Relaxed structures: Fm-3m Al(100) on P2/c YTaO4(010)

14 cells of Al(100) on 4 of YTaO4(010), with [015] along [100]; the film is strained by +0.7% and −3.7% in the plane and +1.9% along its normal. The learned potential PET-MAD placed the film on the substrate, for up to three pairs of terminations. DFT then relaxed up to 6 Å on each side of the interface, with the rest of the substrate held and the rest of the film rigid, and the same atoms of each slab alone.

The interface (Al84O128Ta32Y32), relaxed in r2SCAN+rVV10:
276
Lattice="-10.2164 0 0 3.9053 -10.5167 0 0 0 46.08" pbc="T T F"
O -2.63 -10.284 6.514
O 2.479 -10.284 6.514
O -4.584 -8.111 6.513
O 0.524 -8.111 6.513
O -7.136 -5.026 6.514
O -2.028 -5.026 6.514
O -9.091 -2.853 6.513
O -3.982 -2.853 6.513
Y -5.862 -6.571 7.469
Y -0.753 -6.571 7.469
Y -5.26 -1.313 7.469
Y -0.152 -1.313 7.469
Ta -3.609 -9.2 7.627
Ta 1.499 -9.2 7.627
Ta -8.116 -3.942 7.627
Ta -3.008 -3.942 7.627
O -4.972 -10.439 8.372
O 0.136 -10.439 8.372
O -2.243 -7.964 8.374
O 2.865 -7.964 8.374
O -4.37 -5.181 8.372
O 0.738 -5.181 8.372
O -6.75 -2.706 8.374
O -1.642 -2.706 8.374
O -4.63 -7.83 9.177
O 0.478 -7.83 9.177
O -7.092 -5.317 9.178
O -1.983 -5.317 9.178
O -9.137 -2.571 9.177
O -4.029 -2.571 9.177
O -6.49 -0.059 9.178
O -1.382 -0.059 9.178
Ta -3.307 -6.573 9.872
Ta 1.802 -6.573 9.872
Ta -7.813 -1.315 9.872
Ta -2.705 -1.315 9.872
Y -6.161 -9.201 10.226
Y -1.053 -9.201 10.226
Y -5.559 -3.943 10.226
Y -0.451 -3.943 10.226
O -7.242 -7.389 11.06
O -2.134 -7.389 11.06
O -4.48 -5.757 11.058
O 0.628 -5.757 11.058
O -6.641 -2.131 11.06
O -1.533 -2.131 11.06
O -8.987 -0.499 11.058
O -3.879 -0.499 11.058
O -2.425 -9.995 11.963
O 2.683 -9.995 11.963
O -4.788 -8.409 11.963
O 0.32 -8.409 11.963
O -6.932 -4.736 11.963
O -1.824 -4.736 11.963
O -4.187 -3.151 11.963
O 0.921 -3.151 11.963
Y -5.86 -6.573 12.79
Y -0.752 -6.573 12.79
Y -5.259 -1.315 12.79
Y -0.15 -1.315 12.79
Ta -3.607 -9.202 13.176
Ta 1.502 -9.202 13.176
Ta -8.113 -3.944 13.176
Ta -3.005 -3.944 13.176
O -4.938 -10.477 13.897
O 0.17 -10.477 13.897
O -2.275 -7.927 13.897
O 2.833 -7.927 13.897
O -4.337 -5.219 13.897
O 0.772 -5.219 13.897
O -6.782 -2.669 13.897
O -1.674 -2.669 13.897
O -4.637 -7.848 14.572
O 0.471 -7.848 14.572
O -7.083 -5.298 14.572
O -1.975 -5.298 14.572
O -9.144 -2.59 14.572
O -4.036 -2.59 14.572
O -6.481 -0.04 14.572
O -1.373 -0.04 14.572
Ta -3.306 -6.573 15.293
Ta 1.802 -6.573 15.293
Ta -7.813 -1.315 15.293
Ta -2.704 -1.315 15.293
Y -6.161 -9.202 15.679
Y -1.053 -9.202 15.679
Y -5.559 -3.944 15.679
Y -0.451 -3.944 15.679
O -7.233 -7.366 16.506
O -2.124 -7.366 16.506
O -4.488 -5.78 16.506
O 0.621 -5.78 16.506
O -6.631 -2.107 16.506
O -1.523 -2.107 16.506
O -8.994 -0.522 16.506
O -3.886 -0.522 16.506
O -2.425 -9.995 17.394
O 2.683 -9.995 17.394
O -4.788 -8.409 17.394
O 0.32 -8.409 17.394
O -6.932 -4.736 17.394
O -1.824 -4.736 17.394
O -4.187 -3.151 17.394
O 0.921 -3.151 17.394
Y -5.86 -6.573 18.221
Y -0.752 -6.573 18.221
Y -5.259 -1.315 18.221
Y -0.15 -1.315 18.221
Ta -3.607 -9.202 18.608
Ta 1.502 -9.202 18.608
Ta -8.113 -3.944 18.608
Ta -3.005 -3.944 18.608
O -4.938 -10.477 19.329
O 0.17 -10.477 19.329
O -2.275 -7.927 19.329
O 2.833 -7.927 19.329
O -4.337 -5.219 19.329
O 0.772 -5.219 19.329
O -6.782 -2.669 19.329
O -1.674 -2.669 19.329
O -4.637 -7.848 20.003
O 0.471 -7.848 20.003
O -7.083 -5.298 20.003
O -1.975 -5.298 20.003
O -9.144 -2.59 20.003
O -4.036 -2.59 20.003
O -6.481 -0.04 20.003
O -1.373 -0.04 20.003
Ta -3.306 -6.573 20.724
Ta 1.802 -6.573 20.724
Ta -7.813 -1.315 20.724
Ta -2.704 -1.315 20.724
Y -6.161 -9.202 21.111
Y -1.053 -9.202 21.111
Y -5.559 -3.944 21.111
Y -0.451 -3.944 21.111
O -7.233 -7.366 21.938
O -2.124 -7.366 21.938
O -4.488 -5.78 21.938
O 0.621 -5.78 21.938
O -6.631 -2.107 21.938
O -1.523 -2.107 21.938
O -8.994 -0.522 21.938
O -3.886 -0.522 21.938
O -2.458 -10.005 22.78
O 2.7 -9.998 22.838
O -4.805 -8.407 22.839
O 0.353 -8.4 22.78
O -1.831 -4.73 22.836
O -4.179 -3.158 22.837
O -6.938 -4.732 22.887
O 0.929 -3.155 22.886
Y -0.723 -6.558 23.647
Y -5.287 -1.329 23.648
Y -5.855 -6.57 23.675
Y -0.153 -1.317 23.675
Ta -3.608 -9.225 24.013
Ta 1.504 -9.18 24.012
Ta -8.113 -3.943 24.099
Ta -3.004 -3.943 24.051
O 0.19 -10.482 24.685
O -2.293 -7.922 24.685
O -4.937 -10.492 24.759
O 2.834 -7.914 24.756
O -4.315 -5.221 24.783
O 0.809 -5.222 24.824
O -6.818 -2.667 24.826
O -1.693 -2.666 24.782
O 0.41 -7.834 25.345
O -6.418 -0.054 25.344
O -1.891 -5.32 25.446
O -4.115 -2.567 25.447
O -4.678 -7.801 25.481
O -1.329 -0.085 25.481
O -7.025 -5.343 25.559
O -9.199 -2.546 25.557
Ta -3.252 -6.583 26.103
Ta -2.754 -1.303 26.103
Ta 1.801 -6.615 26.187
Ta -7.809 -1.274 26.192
Y -1.052 -9.203 26.371
Y -6.158 -9.202 26.526
Y -5.559 -3.954 26.635
Y -0.447 -3.932 26.635
O -4.379 -10.336 27.347
O 2.283 -8.061 27.347
O -2.277 -7.599 27.363
O 0.521 -5.929 27.391
O -6.518 -1.953 27.388
O -3.726 -0.285 27.364
O -3.979 -5.506 27.459
O -2.023 -2.378 27.459
Al -4.17 -9.702 29.136
Al 2.078 -8.696 29.138
Al -0.235 -10.335 29.201
Al -1.856 -8.063 29.201
Al 0.449 -6.452 29.241
Al -6.446 -1.43 29.238
Al -3.475 -5.694 29.301
Al -7.182 -5.031 29.294
Al -9.032 -2.847 29.288
Al -2.52 -2.186 29.302
Al -5.676 -7.435 29.42
Al -0.321 -0.446 29.42
Al -1.095 -4.377 29.656
Al -4.901 -3.504 29.655
Al -2.213 -9.961 31.316
Al 0.123 -8.437 31.317
Al -3.771 -7.734 31.29
Al 2.468 -6.95 31.257
Al -8.462 -0.931 31.256
Al -2.223 -0.147 31.292
Al -6.153 -9.199 31.417
Al -1.454 -6.261 31.405
Al -5.384 -5.49 31.405
Al 0.959 -4.702 31.375
Al -6.951 -3.178 31.377
Al -0.61 -2.39 31.405
Al -4.539 -1.62 31.405
Al -2.997 -3.94 31.482
Al -0.261 -10.304 33.407
Al -4.177 -9.58 33.37
Al 2.089 -8.818 33.37
Al -1.827 -8.094 33.407
Al -5.752 -7.323 33.416
Al 0.527 -6.585 33.379
Al -3.397 -5.844 33.399
Al -7.326 -5.084 33.403
Al -1.019 -4.332 33.43
Al -4.974 -3.55 33.43
Al -8.883 -2.797 33.402
Al -2.595 -2.038 33.399
Al -6.52 -1.295 33.379
Al -0.24 -0.558 33.416
Al -2.224 -9.95 35.403
Al -6.152 -9.199 35.403
Al 0.137 -8.448 35.403
Al -3.791 -7.697 35.403
Al 2.498 -6.946 35.403
Al -1.43 -6.194 35.403
Al -5.358 -5.443 35.403
Al 0.931 -4.692 35.403
Al -2.997 -3.941 35.403
Al -6.924 -3.19 35.403
Al -0.635 -2.438 35.403
Al -4.563 -1.687 35.403
Al -8.491 -0.936 35.403
Al -2.202 -0.185 35.403
Al -0.263 -10.326 37.442
Al -4.19 -9.574 37.442
Al 2.098 -8.823 37.442
Al -1.829 -8.072 37.442
Al -5.757 -7.321 37.442
Al 0.532 -6.57 37.442
Al -3.396 -5.819 37.442
Al -7.324 -5.067 37.442
Al -1.035 -4.316 37.442
Al -4.963 -3.565 37.442
Al -8.89 -2.814 37.442
Al -2.601 -2.062 37.442
Al -6.529 -1.311 37.442
Al -0.24 -0.56 37.442
Al -2.225 -9.951 39.497
Al -6.153 -9.2 39.497
Al 0.136 -8.449 39.497
Al -3.792 -7.697 39.497
Al 2.497 -6.946 39.497
Al -1.43 -6.195 39.497
Al -5.358 -5.444 39.497
Al 0.931 -4.693 39.497
Al -2.997 -3.942 39.497
Al -6.925 -3.19 39.497
Al -0.636 -2.439 39.497
Al -4.564 -1.688 39.497
Al -8.491 -0.937 39.497
Al -2.203 -0.186 39.497

The strained slab of Fm-3m Al(100) alone (Al84), relaxed in r2SCAN+rVV10:
84
Lattice="-10.2164 0 0 3.9053 -10.5167 0 0 0 24" pbc="T T F"
Al -0.254 -10.327 6.922
Al -4.182 -9.576 6.922
Al 2.107 -8.825 6.922
Al -1.821 -8.073 6.922
Al -5.749 -7.322 6.922
Al 0.54 -6.571 6.922
Al -3.388 -5.82 6.922
Al -7.315 -5.069 6.922
Al -1.027 -4.317 6.922
Al -4.954 -3.566 6.922
Al -8.882 -2.815 6.922
Al -2.593 -2.064 6.922
Al -6.521 -1.313 6.922
Al -0.232 -0.561 6.922
Al -2.218 -9.951 8.974
Al -6.146 -9.2 8.974
Al 0.143 -8.449 8.974
Al -3.785 -7.698 8.974
Al 2.504 -6.946 8.974
Al -1.424 -6.195 8.974
Al -5.352 -5.444 8.974
Al 0.937 -4.693 8.974
Al -2.99 -3.942 8.974
Al -6.918 -3.191 8.974
Al -0.629 -2.439 8.974
Al -4.557 -1.688 8.974
Al -8.485 -0.937 8.974
Al -2.196 -0.186 8.974
Al -0.254 -10.327 11.018
Al -4.182 -9.575 11.018
Al 2.107 -8.824 11.018
Al -1.821 -8.073 11.018
Al -5.748 -7.322 11.018
Al 0.54 -6.571 11.018
Al -3.387 -5.819 11.018
Al -7.315 -5.068 11.018
Al -1.026 -4.317 11.018
Al -4.954 -3.566 11.018
Al -8.882 -2.815 11.018
Al -2.593 -2.064 11.018
Al -6.521 -1.312 11.018
Al -0.232 -0.561 11.018
Al -2.218 -9.951 13.018
Al -6.145 -9.2 13.018
Al 0.143 -8.449 13.018
Al -3.784 -7.698 13.018
Al 2.504 -6.946 13.018
Al -1.423 -6.195 13.018
Al -5.351 -5.444 13.018
Al 0.938 -4.693 13.018
Al -2.99 -3.942 13.018
Al -6.918 -3.19 13.018
Al -0.629 -2.439 13.018
Al -4.556 -1.688 13.018
Al -8.484 -0.937 13.018
Al -2.195 -0.186 13.018
Al -0.256 -10.327 15.058
Al -4.184 -9.575 15.058
Al 2.105 -8.824 15.058
Al -1.823 -8.073 15.058
Al -5.75 -7.322 15.058
Al 0.538 -6.571 15.058
Al -3.389 -5.819 15.058
Al -7.317 -5.068 15.058
Al -1.028 -4.317 15.058
Al -4.956 -3.566 15.058
Al -8.883 -2.815 15.058
Al -2.595 -2.063 15.058
Al -6.522 -1.312 15.058
Al -0.234 -0.561 15.058
Al -2.218 -9.952 17.113
Al -6.146 -9.201 17.113
Al 0.143 -8.45 17.113
Al -3.785 -7.698 17.113
Al 2.504 -6.947 17.113
Al -1.424 -6.196 17.113
Al -5.351 -5.445 17.113
Al 0.937 -4.694 17.113
Al -2.99 -3.942 17.113
Al -6.918 -3.191 17.113
Al -0.629 -2.44 17.113
Al -4.557 -1.689 17.113
Al -8.485 -0.938 17.113
Al -2.196 -0.186 17.113
